Relaxed crystal structures

LiPN2 (I-42d), relaxed in PBE:
{"group": "I-42d", "cell": {"a": 4.56, "c": 7.314}, "sites": [["Li", "4a", 0, 0, 0], ["P", "4b", 0, 0, 0.5], ["N", "8d", 0.3306, 0.25, 0.125]]}

Mg2PN3 (Cmc21), relaxed in PBE:
{"group": "Cmc2_1", "cell": {"a": 9.775, "b": 5.689, "c": 4.775}, "sites": [["Mg", "8b", 0.1632, 0.334, 0.985], ["P", "4a", 0, 0.1619, 0.5021], ["N", "8b", 0.1407, 0.3032, 0.43], ["N", "4a", 0, 0.1104, 0.8556]]}

Be2PN3 (Cmc21), relaxed in PBE:
{"group": "Cmc2_1", "cell": {"a": 8.472, "b": 4.9, "c": 4.592}, "sites": [["Be", "8b", 0.1711, 0.3384, 0], ["P", "4a", 0, 0.1767, 0.4838], ["N", "8b", 0.1605, 0.3272, 0.3791], ["N", "4a", 0, 0.1502, 0.8564]]}

BeP2N4 (I-42d), relaxed in PBE:
{"group": "I-42d", "cell": {"a": 6.184, "c": 6.365}, "sites": [["Be", "4b", 0, 0, 0.5], ["P", "8d", 0.1159, 0.25, 0.125], ["N", "16e", 0.2746, 0.4622, 0.1604]]}

B3P3N8 (P-6), relaxed in PBE:
{"group": "P-6", "cell": {"a": 7.111, "c": 2.705}, "sites": [["B", "3j", 0.1829, 0.7534, 0], ["P", "3k", 0.8233, 0.2107, 0.5], ["N", "3j", 0.3186, 0.0243, 0], ["N", "3k", 0.655, 0.9557, 0.5], ["N", "1c", "1/3", "2/3", 0], ["N", "1f", "2/3", "1/3", 0.5]]}

Be2PN3 (Cc), relaxed in PBE:
{"group": "Cc", "cell": {"a": 4.878, "b": 8.491, "c": 4.848, "beta": 108.92}, "sites": [["P", "4a", 0.009, 0.0884, 0.009], ["Be", "4a", -0.0126, 0.4161, -0.006], ["Be", "4a", 0.0012, 0.7447, -0.0077], ["N", "4a", 0.361, 0.0835, 0.1166], ["N", "4a", 0.8753, 0.2424, 0.1158], ["N", "4a", 0.8806, 0.9247, 0.1364]]}

Be7P2N8 (F-43m), relaxed in PBE:
{"group": "F-43m", "cell": {"a": 7.95}, "sites": [["P", "4a", 0, 0, 0], ["P", "4b", 0.5, 0.5, 0.5], ["Be", "4c", 0.25, 0.25, 0.25], ["Be", "24g", 0.983, 0.25, 0.25], ["N", "16e", 0.1235, 0.1235, 0.1235], ["N", "16e", 0.6212, 0.6212, 0.6212]]}

Be2PN3 (Imm2), relaxed in PBE:
{"group": "Imm2", "cell": {"a": 2.796, "b": 8.466, "c": 4.003}, "sites": [["P", "2a", 0, 0, 0.985], ["Be", "4d", 0, 0.3283, 0.0151], ["N", "2b", 0.5, 0, 0.2389], ["N", "4d", 0, 0.161, 0.765]]}

P3N5 (Imm2), relaxed in PBE:
{"group": "Imm2", "cell": {"a": 13.086, "b": 2.633, "c": 4.502}, "sites": [["P", "2a", 0, 0, 0.311], ["P", "4c", 0.8171, 0.5, -0.0272], ["N", "2b", 0, 0.5, 0.5073], ["N", "4c", 0.8962, 0, 0.0907], ["N", "4c", 0.7735, 0, 0.75]]}

BeP2N4 (P21/m), relaxed in PBE:
{"group": "P2_1/m", "cell": {"a": 7.402, "b": 2.794, "c": 7.496, "beta": 120.03}, "sites": [["Be", "2e", 0.7696, 0.25, 0.1614], ["P", "2e", 0.4008, 0.25, 0.2121], ["P", "2e", 0.8122, 0.25, 0.5778], ["N", "2e", 0.0493, 0.25, 0.346], ["N", "2e", 0.2859, 0.25, 0.9739], ["N", "2e", 0.665, 0.25, 0.6939], ["N", "2e", 0.6568, 0.25, 0.3287]]}
